Relaxed structures from a DFT study of these cases:
- HfCl4 adsorbed on a full inhibitor layer of butanethiol (bound by BuSH → C4H9S* + H*; 4.4 per nm²) on bare NiSi(010), in the setting Pnma, whose b is the shortest axis
- the reaction [C4H9S]* + HfCl4 → Cl* + [C4H9S]HfCl3* at a full inhibitor layer of butanethiol (bound by BuSH → C4H9S* + H*; 4.4 per nm²) on bare NiSi(010), in the setting Pnma, whose b is the shortest axis
- the reaction HfCl4 → HfCl3* + Cl* at a full inhibitor layer of butanethiol (bound by BuSH → C4H9S* + H*; 4.4 per nm²) on bare NiSi(010), in the setting Pnma, whose b is the shortest axis
- HfCl4 adsorbed on a full inhibitor layer of butanethiol (bound by BuSH → C4H9S* + H*; 4.4 per nm²), less one molecule per cell, on bare NiSi(010), in the setting Pnma, whose b is the shortest axis
- the reaction [C4H9S]* + HfCl4 → Cl* + [C4H9S]HfCl3 at a full inhibitor layer of butanethiol (bound by BuSH → C4H9S* + H*; 4.4 per nm²), less one molecule per cell, on bare NiSi(010), in the setting Pnma, whose b is the shortest axis
- the reaction HfCl4 → HfCl3* + Cl* at a full inhibitor layer of butanethiol (bound by BuSH → C4H9S* + H*; 4.4 per nm²), less one molecule per cell, on bare NiSi(010), in the setting Pnma, whose b is the shortest axis

They can include metastable forms and reference structures, such as a clean host or a free molecule. Learned potentials proposed many of the starting structures, and made any amorphous part.

A slab (C16H40Ni40S4Si40), relaxed in r2SCAN+rVV10 with the first 32 atoms held:
140
Lattice="10.1792 0 0 0 11.0949 0 0 0 27.5" pbc="T T F"
Si 4.181 0.468 6
Si 9.271 0.468 6
Si 1.636 2.305 6
Si 6.726 2.305 6
Ni 5.048 3.819 6
Ni 10.138 3.819 6
Ni 2.503 4.502 6
Ni 7.593 4.502 6
Si 4.181 6.016 6
Si 9.271 6.016 6
Si 1.636 7.853 6
Si 6.726 7.853 6
Ni 5.048 9.367 6
Ni 10.138 9.367 6
Ni 2.503 10.049 6
Ni 7.593 10.049 6
Ni 2.586 1.045 7.674
Ni 7.676 1.045 7.674
Ni 0.041 1.728 7.674
Ni 5.131 1.728 7.674
Si 3.453 3.242 7.674
Si 8.543 3.242 7.674
Si 0.908 5.079 7.674
Si 5.998 5.079 7.674
Ni 2.586 6.593 7.674
Ni 7.676 6.593 7.674
Ni 0.041 7.276 7.674
Ni 5.131 7.276 7.674
Si 3.453 8.79 7.674
Si 8.543 8.79 7.674
Si 0.908 10.626 7.674
Si 5.998 10.626 7.674
Si 4.195 0.439 9.312
Si 9.275 0.459 9.331
Si 1.644 2.334 9.293
Si 6.691 2.343 9.301
Si 4.18 6.018 9.319
Si 9.261 6.033 9.345
Si 1.63 7.853 9.335
Si 6.738 7.873 9.316
Ni 5.031 9.351 9.335
Ni 10.118 9.362 9.347
Ni 2.499 10.029 9.337
Ni 5.017 3.831 9.403
Ni 10.132 3.839 9.357
Ni 2.489 4.512 9.363
Ni 7.584 4.512 9.394
Ni 7.576 10.043 9.37
Ni 2.608 1.024 10.928
Ni 7.608 1.054 10.905
Ni 5.106 1.662 11.039
Ni 0.119 1.762 10.99
Si 3.413 3.188 11.033
Si 8.563 3.179 11.031
Si 0.896 5.152 11.031
Si 5.982 5.166 11.032
Ni 2.612 6.607 11.001
Ni 7.667 6.65 11.015
Ni 0.022 7.304 11.036
Ni 5.157 7.289 10.972
Si 0.972 10.624 10.975
Si 5.957 10.559 11.04
Si 3.439 8.774 11.072
Si 8.537 8.837 11.11
Si 9.253 0.4 12.337
Ni 5.004 3.829 12.482
Ni 7.514 4.431 12.464
Si 4.138 0.31 12.565
Si 1.686 2.304 12.622
Si 6.684 2.317 12.638
Ni 10.147 3.818 12.586
Ni 2.449 4.47 12.596
Si 4.127 5.946 12.629
Si 9.178 5.929 12.607
Si 1.576 7.855 12.626
Ni 10.133 9.458 12.609
Ni 7.483 10.194 12.643
Si 6.818 8.011 12.658
Ni 4.97 9.275 12.716
Ni 2.429 10.015 12.672
H 1.947 1.683 13.941
H 9.278 6.542 13.955
H 1.678 7.221 13.959
H 7.263 7.477 13.968
S 7.268 0.852 14.221
S 4.402 7.45 14.286
S 1.116 4.625 14.396
S 1.033 10.283 14.431
H 6.26 5.994 14.854
H 5.121 1.372 15.168
H 10.104 2.055 15.23
H 9.841 7.846 15.191
C 5.49 6.508 15.435
H 5.528 9.978 15.363
H 2.31 2.828 15.537
H 4.126 4.859 15.536
C 6.034 0.945 15.598
H 2.113 8.438 15.57
C 1.45 3.457 15.773
C 1.277 9.096 15.81
C 0.231 2.621 16.116
H 5.979 7.25 16.072
C 0.025 8.297 16.12
C 4.676 5.505 16.232
C 5.774 10.667 16.182
H 6.436 1.639 16.34
H 9.572 3.282 16.364
H 8.912 5.869 16.396
H 6.323 4.152 16.483
H 9.408 8.965 16.467
H 9.157 0.244 16.644
H 1.729 4.109 16.608
H 1.571 9.722 16.658
H 6.688 10.285 16.653
H 3.725 11.048 16.681
H 3.925 6.022 16.841
H 1.099 6.567 16.777
H 1.346 1.012 16.986
H 4.083 8.596 17.006
C 5.577 4.648 17.117
C 0.273 7.191 17.139
H 4.259 2.929 17.237
C 4.627 10.684 17.188
C 0.495 1.648 17.259
C 9.215 6.327 17.342
C 9.458 0.778 17.548
H 8.375 6.926 17.706
H 6.139 5.293 17.802
C 4.363 9.309 17.786
H 8.61 1.389 17.873
C 4.791 3.609 17.906
H 4.847 0.307 17.986
H 9.391 5.526 18.064
H 0.597 7.623 18.094
H 0.793 2.198 18.16
H 9.659 0.042 18.33
H 5.253 8.923 18.291
H 5.444 3.009 18.542
H 4.047 4.087 18.549
H 3.55 9.337 18.515

A slab (C16Cl4H40HfNi40S4Si40), relaxed in r2SCAN+rVV10 with the first 32 atoms held:
145
Lattice="10.1792 0 0 0 11.0949 0 0 0 30" pbc="T T F"
Si 4.181 0.468 6
Si 9.271 0.468 6
Si 1.636 2.305 6
Si 6.726 2.305 6
Ni 5.048 3.819 6
Ni 10.138 3.819 6
Ni 2.503 4.502 6
Ni 7.593 4.502 6
Si 4.181 6.016 6
Si 9.271 6.016 6
Si 1.636 7.853 6
Si 6.726 7.853 6
Ni 5.048 9.367 6
Ni 10.138 9.367 6
Ni 2.503 10.049 6
Ni 7.593 10.049 6
Ni 2.586 1.045 7.674
Ni 7.676 1.045 7.674
Ni 0.041 1.728 7.674
Ni 5.131 1.728 7.674
Si 3.453 3.242 7.674
Si 8.543 3.242 7.674
Si 0.908 5.079 7.674
Si 5.998 5.079 7.674
Ni 2.586 6.593 7.674
Ni 7.676 6.593 7.674
Ni 0.041 7.276 7.674
Ni 5.131 7.276 7.674
Si 3.453 8.79 7.674
Si 8.543 8.79 7.674
Si 0.908 10.626 7.674
Si 5.998 10.626 7.674
Si 4.178 0.442 9.325
Si 9.282 0.447 9.329
Si 1.624 2.329 9.318
Si 6.687 2.345 9.295
Ni 2.502 4.515 9.325
Ni 7.575 4.525 9.322
Si 4.186 6.002 9.315
Si 9.277 6.024 9.322
Si 1.646 7.852 9.335
Si 6.746 7.883 9.308
Ni 5.035 9.358 9.342
Ni 10.126 9.358 9.344
Ni 5.018 3.835 9.431
Ni 10.127 3.843 9.441
Ni 2.482 10.037 9.354
Ni 7.577 10.045 9.357
Ni 7.623 1.03 10.9
Ni 5.163 7.276 10.941
Ni 2.564 1.039 10.964
Ni 0.042 1.713 11.031
Ni 5.084 1.676 11.022
Si 8.448 3.194 11.003
Si 1.012 5.167 11.017
Ni 2.657 6.63 11.035
Ni 7.711 6.644 10.976
Ni 0.052 7.331 11.009
Si 3.454 8.787 11.045
Si 0.9 10.602 11.04
Si 3.381 3.228 11.063
Si 6.074 5.134 11.076
Si 8.562 8.852 11.096
Si 6.004 10.546 11.074
Ni 10.111 3.818 12.36
Si 9.167 0.478 12.513
Ni 5.003 3.854 12.484
Si 9.268 5.912 12.498
Si 4.152 0.321 12.557
Si 6.651 2.313 12.568
Si 1.638 2.374 12.631
Si 6.697 7.849 12.618
Si 1.557 7.864 12.641
Ni 2.435 10.007 12.643
Ni 7.574 4.377 12.691
Ni 2.452 4.515 12.708
Si 4.191 5.999 12.682
Ni 4.969 9.289 12.696
Ni 7.483 10.012 12.731
Ni 10.073 9.529 12.817
H 6.818 6.979 13.798
H 1.918 1.755 13.946
H 9.531 6.417 13.93
H 1.523 7.223 13.984
S 7.401 0.901 14.099
S 4.264 7.73 14.224
S 1.259 10.503 14.42
Cl 8.686 8.815 14.55
Hf 10.031 4.597 14.904
S 2.39 4.838 14.932
Cl 7.491 4.669 15.019
H 2.933 2.525 15.403
H 4.331 3.613 15.488
H 6.296 7.482 15.53
H 5.715 1.547 15.598
H 1.93 8.475 15.571
C 6.753 1.273 15.808
C 3.285 3.484 15.789
C 5.24 7.611 15.774
C 1.481 9.422 15.873
Cl 10.08 2.516 15.994
H 7.3 2.143 16.173
H 5.099 8.614 16.191
H 6.538 10.267 16.169
H 4.945 5.57 16.34
H 0.49 9.212 16.279
H 3.337 10.355 16.444
H 8.98 10.904 16.492
C 6.858 0.066 16.716
Cl 10.059 6.201 16.668
C 4.72 6.564 16.737
H 3.632 6.642 16.79
C 2.353 10.15 16.887
H 1.909 0.031 17.121
C 3.131 3.555 17.299
C 8.245 10.936 17.304
H 6.137 0.208 17.531
H 7.414 6.608 17.494
H 8.146 8.782 17.461
H 3.955 1.595 17.646
H 2.106 3.288 17.572
H 3.289 4.577 17.649
H 5.138 2.893 17.698
H 8.512 0.701 17.928
H 2.931 8.354 17.92
C 4.118 2.622 17.995
H 6.76 5.083 18.061
C 5.333 6.71 18.134
C 8.31 9.647 18.108
C 6.749 6.163 18.234
C 2.516 9.336 18.167
H 5.315 7.767 18.425
H 1.528 9.142 18.597
H 9.283 9.519 18.586
H 4.399 10.218 18.784
H 4.687 6.192 18.851
H 7.549 9.631 18.894
H 7.181 6.35 19.219
C 3.401 10.031 19.192
C 3.996 2.68 19.511
H 2.98 10.996 19.484
H 2.983 2.427 19.832
H 4.216 3.685 19.879
H 4.686 1.988 19.997
H 3.519 9.429 20.094

A slab (C16Cl4H40HfNi40S4Si40), relaxed in r2SCAN+rVV10 with the first 32 atoms held:
145
Lattice="10.1792 0 0 0 11.0949 0 0 0 30" pbc="T T F"
Si 4.181 0.468 6
Si 9.271 0.468 6
Si 1.636 2.305 6
Si 6.726 2.305 6
Ni 5.048 3.819 6
Ni 10.138 3.819 6
Ni 2.503 4.502 6
Ni 7.593 4.502 6
Si 4.181 6.016 6
Si 9.271 6.016 6
Si 1.636 7.853 6
Si 6.726 7.853 6
Ni 5.048 9.367 6
Ni 10.138 9.367 6
Ni 2.503 10.049 6
Ni 7.593 10.049 6
Ni 2.586 1.045 7.674
Ni 7.676 1.045 7.674
Ni 0.041 1.728 7.674
Ni 5.131 1.728 7.674
Si 3.453 3.242 7.674
Si 8.543 3.242 7.674
Si 0.908 5.079 7.674
Si 5.998 5.079 7.674
Ni 2.586 6.593 7.674
Ni 7.676 6.593 7.674
Ni 0.041 7.276 7.674
Ni 5.131 7.276 7.674
Si 3.453 8.79 7.674
Si 8.543 8.79 7.674
Si 0.908 10.626 7.674
Si 5.998 10.626 7.674
Si 4.187 0.423 9.316
Si 9.257 0.4 9.278
Si 6.678 2.336 9.295
Si 1.666 2.383 9.255
Ni 2.507 4.532 9.33
Ni 7.559 4.529 9.31
Si 4.191 6.025 9.332
Si 9.261 6.009 9.305
Si 1.638 7.843 9.338
Si 6.76 7.879 9.321
Ni 10.119 3.85 9.38
Ni 5.024 3.851 9.429
Ni 10.115 9.345 9.371
Ni 5.043 9.355 9.363
Ni 2.471 10.027 9.375
Ni 7.578 10.027 9.382
Ni 0.051 1.758 10.775
Ni 2.543 1.044 10.89
Ni 7.649 1.043 10.916
Ni 5.104 1.689 11
Si 8.426 3.209 10.958
Si 0.976 5.104 11.026
Ni 2.622 6.611 11.038
Ni 7.719 6.677 11.003
Ni 0.037 7.24 10.965
Ni 5.18 7.288 10.967
Si 3.392 3.223 11.051
Si 6.091 5.153 11.093
Si 3.417 8.752 11.064
Si 6.067 10.543 11.093
Si 0.804 10.669 11.074
Si 8.768 8.967 11.263
Si 4.122 0.284 12.398
Ni 10.05 3.707 12.39
Ni 5.015 3.828 12.46
Si 9.261 5.863 12.507
Si 9.28 0.907 12.584
Si 6.646 2.249 12.616
Si 1.628 2.337 12.565
Si 1.431 7.972 12.581
Si 6.795 7.991 12.602
Ni 2.384 10.05 12.601
Ni 7.565 4.335 12.7
Ni 2.42 4.476 12.686
Si 4.162 5.949 12.663
Ni 4.977 9.289 12.656
Ni 7.581 10.184 12.817
Ni 10.11 9.963 13.103
H 7.015 7.205 13.831
H 1.847 1.692 13.883
H 9.549 6.371 13.943
H 1.476 7.339 13.924
S 4.29 7.671 14.155
S 7.035 0.929 14.308
S 1.539 10.587 14.581
Cl 8.766 9.112 14.721
S 2.116 4.893 14.883
H 4.716 0.919 15.014
Hf 9.763 4.48 14.974
Cl 7.262 4.668 14.994
C 5.668 1.068 15.537
H 2.639 2.607 15.481
H 6.229 7.249 15.549
H 4.026 3.699 15.595
C 5.189 7.508 15.745
H 1.093 8.462 15.677
C 2.967 3.581 15.848
H 5.709 2.087 15.928
H 2.747 9.043 15.92
C 1.695 9.343 15.905
Cl 9.888 2.398 16.015
H 5.154 8.534 16.117
H 6.091 10.16 16.124
H 4.668 5.545 16.417
C 5.897 0.023 16.615
C 4.518 6.58 16.736
H 3.44 6.764 16.734
Cl 9.775 6.027 16.782
H 7.96 0.511 16.949
C 1.289 9.956 17.236
H 0.209 10.142 17.234
H 4.972 11 17.195
C 2.735 3.696 17.345
H 1.773 10.934 17.358
C 7.061 0.335 17.547
H 1.69 3.47 17.57
H 3.52 1.727 17.701
H 2.91 4.721 17.684
H 7.192 6.911 17.651
H 4.692 3.014 17.932
H 6.656 5.285 18.032
H 7.595 9.382 17.998
H 6.858 1.27 18.082
C 3.645 2.737 18.108
C 5.075 6.767 18.149
C 6.527 6.338 18.298
H 1.194 8.072 18.269
H 4.967 7.819 18.438
H 2.753 8.87 18.371
C 1.671 9.049 18.401
C 7.317 10.297 18.529
H 4.448 6.196 18.842
H 6.429 10.08 19.129
H 8.13 10.542 19.214
H 6.876 6.469 19.324
C 3.357 2.728 19.603
C 1.288 9.644 19.749
H 2.331 2.406 19.799
H 0.209 9.8 19.812
H 1.772 10.612 19.901
H 3.476 3.726 20.03
H 4.03 2.053 20.135
H 1.579 8.991 20.573

A slab (C16H40Ni40S4Si40), relaxed in r2SCAN+rVV10 with the first 32 atoms held:
140
Lattice="10.1792 0 0 0 11.0949 0 0 0 27.5" pbc="T T F"
Si 4.181 0.468 6
Si 9.271 0.468 6
Si 1.636 2.305 6
Si 6.726 2.305 6
Ni 5.048 3.819 6
Ni 10.138 3.819 6
Ni 2.503 4.502 6
Ni 7.593 4.502 6
Si 4.181 6.016 6
Si 9.271 6.016 6
Si 1.636 7.853 6
Si 6.726 7.853 6
Ni 5.048 9.367 6
Ni 10.138 9.367 6
Ni 2.503 10.049 6
Ni 7.593 10.049 6
Ni 2.586 1.045 7.674
Ni 7.676 1.045 7.674
Ni 0.041 1.728 7.674
Ni 5.131 1.728 7.674
Si 3.453 3.242 7.674
Si 8.543 3.242 7.674
Si 0.908 5.079 7.674
Si 5.998 5.079 7.674
Ni 2.586 6.593 7.674
Ni 7.676 6.593 7.674
Ni 0.041 7.276 7.674
Ni 5.131 7.276 7.674
Si 3.453 8.79 7.674
Si 8.543 8.79 7.674
Si 0.908 10.626 7.674
Si 5.998 10.626 7.674
Si 4.191 0.45 9.322
Si 9.284 0.472 9.341
Si 1.628 2.316 9.315
Si 6.695 2.339 9.305
Si 4.177 6.011 9.316
Si 9.269 6.021 9.335
Si 1.636 7.862 9.329
Si 6.738 7.876 9.311
Ni 5.029 9.356 9.331
Ni 10.121 9.369 9.344
Ni 2.499 10.037 9.342
Ni 5.017 3.824 9.403
Ni 10.133 3.827 9.358
Ni 2.486 4.504 9.367
Ni 7.588 4.507 9.394
Ni 7.58 10.049 9.355
Ni 7.627 1.05 10.908
Ni 2.601 1.029 10.955
Si 3.407 3.192 11.042
Si 8.584 3.191 11.036
Si 0.89 5.149 11.032
Si 5.979 5.172 11.018
Ni 2.613 6.613 10.992
Ni 7.682 6.638 10.994
Ni 0.038 7.303 11.014
Ni 5.156 7.29 10.964
Si 0.945 10.631 10.981
Si 5.948 10.577 11.028
Ni 0.096 1.731 11.07
Ni 5.102 1.67 11.057
Si 3.446 8.78 11.064
Si 8.547 8.808 11.06
Ni 7.539 4.485 12.443
Si 9.207 0.44 12.5
Ni 4.996 3.859 12.488
Ni 7.493 10.111 12.545
Si 4.157 0.31 12.608
Si 1.683 2.329 12.649
Si 6.702 2.41 12.57
Ni 10.15 3.845 12.617
Ni 2.448 4.501 12.585
Si 4.132 5.974 12.638
Si 9.203 5.973 12.626
Si 1.578 7.877 12.607
Si 6.807 7.972 12.634
Ni 10.1 9.452 12.601
Ni 2.424 10.033 12.638
Ni 4.979 9.278 12.703
H 1.662 7.239 13.938
H 7.246 7.433 13.939
S 7.557 0.873 13.992
H 1.983 1.715 13.962
H 9.341 6.621 13.964
S 4.397 7.463 14.308
S 1.153 4.616 14.424
S 1.041 10.264 14.399
H 6.342 6.156 14.928
H 2.653 2.968 15.413
H 4.312 4.769 15.395
C 5.487 6.551 15.478
H 1.826 8.259 15.547
H 3.675 9.956 15.534
H 0.502 1.865 15.699
C 7.594 1.277 15.796
C 1.804 3.553 15.771
C 1.663 9.299 15.832
H 8.118 2.23 15.888
H 6.541 1.412 16.061
C 4.748 5.418 16.163
H 5.854 7.301 16.186
H 9.296 0.071 16.291
C 2.937 9.944 16.344
H 7.771 10.304 16.344
C 0.764 2.653 16.411
H 6.532 4.257 16.411
H 2.182 4.28 16.494
C 8.247 0.166 16.591
H 10.032 3.231 16.608
H 0.866 9.329 16.582
H 2.739 10.992 16.595
H 3.917 5.805 16.763
H 4.616 2.723 16.915
C 5.697 4.598 17.034
H 5.567 9.849 17.181
H 3.693 8.178 17.307
H 2.331 1.76 17.589
C 3.527 9.232 17.556
C 1.283 2.051 17.721
C 5.018 3.397 17.677
H 6.131 5.24 17.808
H 0.741 1.127 17.942
C 4.835 9.878 17.994
C 8.148 0.421 18.092
H 8.624 1.379 18.328
H 5.717 2.828 18.294
H 4.186 3.705 18.315
H 4.678 10.929 18.255
H 7.094 0.525 18.371
H 2.807 9.247 18.382
H 1.669 3.953 18.707
H 8.299 9.443 18.699
H 9.845 10.288 18.662
C 1.166 3.003 18.905
H 5.273 9.379 18.861
C 8.785 10.399 18.907
H 0.118 3.228 19.118
H 1.607 2.579 19.809
H 8.708 10.591 19.978

A slab (C12ClH31Ni40S3Si40), relaxed in r2SCAN+rVV10 with the first 32 atoms held:
127
Lattice="10.1792 0 0 0 11.0949 0 0 0 30" pbc="T T F"
Si 4.181 0.468 6
Si 9.271 0.468 6
Si 1.636 2.305 6
Si 6.726 2.305 6
Ni 5.048 3.819 6
Ni 10.138 3.819 6
Ni 2.503 4.502 6
Ni 7.593 4.502 6
Si 4.181 6.016 6
Si 9.271 6.016 6
Si 1.636 7.853 6
Si 6.726 7.853 6
Ni 5.048 9.367 6
Ni 10.138 9.367 6
Ni 2.503 10.049 6
Ni 7.593 10.049 6
Ni 2.586 1.045 7.674
Ni 7.676 1.045 7.674
Ni 0.041 1.728 7.674
Ni 5.131 1.728 7.674
Si 3.453 3.242 7.674
Si 8.543 3.242 7.674
Si 0.908 5.079 7.674
Si 5.998 5.079 7.674
Ni 2.586 6.593 7.674
Ni 7.676 6.593 7.674
Ni 0.041 7.276 7.674
Ni 5.131 7.276 7.674
Si 3.453 8.79 7.674
Si 8.543 8.79 7.674
Si 0.908 10.626 7.674
Si 5.998 10.626 7.674
Si 4.166 0.449 9.314
Si 9.293 0.461 9.332
Si 1.609 2.328 9.319
Si 6.705 2.36 9.293
Ni 7.582 4.527 9.338
Si 9.264 6.035 9.339
Si 1.65 7.853 9.324
Ni 5.028 9.343 9.346
Ni 10.128 9.364 9.343
Ni 2.492 10.038 9.341
Ni 7.591 10.032 9.347
Ni 5.034 3.838 9.403
Ni 10.119 3.838 9.357
Ni 2.489 4.512 9.36
Si 4.199 6.024 9.354
Si 6.721 7.836 9.351
Ni 7.655 1.056 10.884
Ni 2.569 1.063 10.98
Ni 5.101 1.697 10.988
Si 3.406 3.194 11.005
Si 8.548 3.222 10.998
Si 0.864 5.16 11.038
Ni 2.616 6.601 10.998
Ni 0.052 7.324 10.998
Si 0.945 10.639 10.974
Si 5.976 10.639 10.957
Ni 0.071 1.725 11.076
Si 6.05 5.103 11.091
Ni 7.694 6.6 11.056
Ni 5.155 7.253 11.076
Si 3.426 8.748 11.057
Si 8.518 8.76 11.063
Ni 2.448 4.505 12.446
Si 9.204 0.395 12.487
Si 6.689 2.355 12.523
Ni 4.985 3.778 12.483
Ni 4.996 9.395 12.5
Ni 7.485 10.066 12.508
Si 4.142 0.362 12.556
Ni 10.068 3.888 12.569
Ni 7.591 4.419 12.643
Si 1.607 7.862 12.616
Ni 10.115 9.423 12.566
Ni 2.434 10.032 12.641
Si 1.623 2.419 12.707
Si 4.178 5.914 12.664
Si 9.265 6.054 12.656
Si 6.716 7.921 12.701
S 7.61 0.719 13.984
H 9.417 6.635 14.019
H 1.721 7.228 13.951
H 1.888 1.832 14.054
H 6.925 7.32 14.054
S 1.007 10.313 14.354
Cl 8.846 3.792 14.566
H 4.356 3.548 14.655
S 4.136 6.546 14.744
H 6.141 5.237 15.109
H 4.603 1.144 15.486
H 1.147 8.184 15.528
H 8.518 9.512 15.476
C 5.164 5.299 15.597
H 3.443 9.232 15.555
C 4.501 3.938 15.681
C 8.01 0.475 15.779
C 1.318 9.226 15.802
H 6.825 9.775 15.838
H 9.034 0.828 15.905
H 6.327 2.892 16.04
H 3.494 4.036 16.1
C 7.838 10.098 16.105
H 7.332 1.118 16.338
C 2.716 9.434 16.349
C 4.672 1.562 16.497
C 5.324 2.938 16.478
H 0.56 9.514 16.535
H 5.315 5.718 16.597
H 2.848 10.484 16.632
H 3.655 1.624 16.89
H 5.222 0.848 17.114
H 2.83 7.49 17.246
H 5.135 8.486 17.21
H 9.068 7.876 17.309
H 5.454 3.307 17.503
H 7.319 7.775 17.467
C 3.005 8.529 17.542
C 8.104 9.796 17.579
C 8.206 8.297 17.832
H 9.03 10.289 17.896
C 4.438 8.691 18.027
H 7.304 10.232 18.188
H 2.302 8.746 18.355
H 4.623 9.713 18.371
H 4.672 8.014 18.851
H 8.314 8.075 18.895
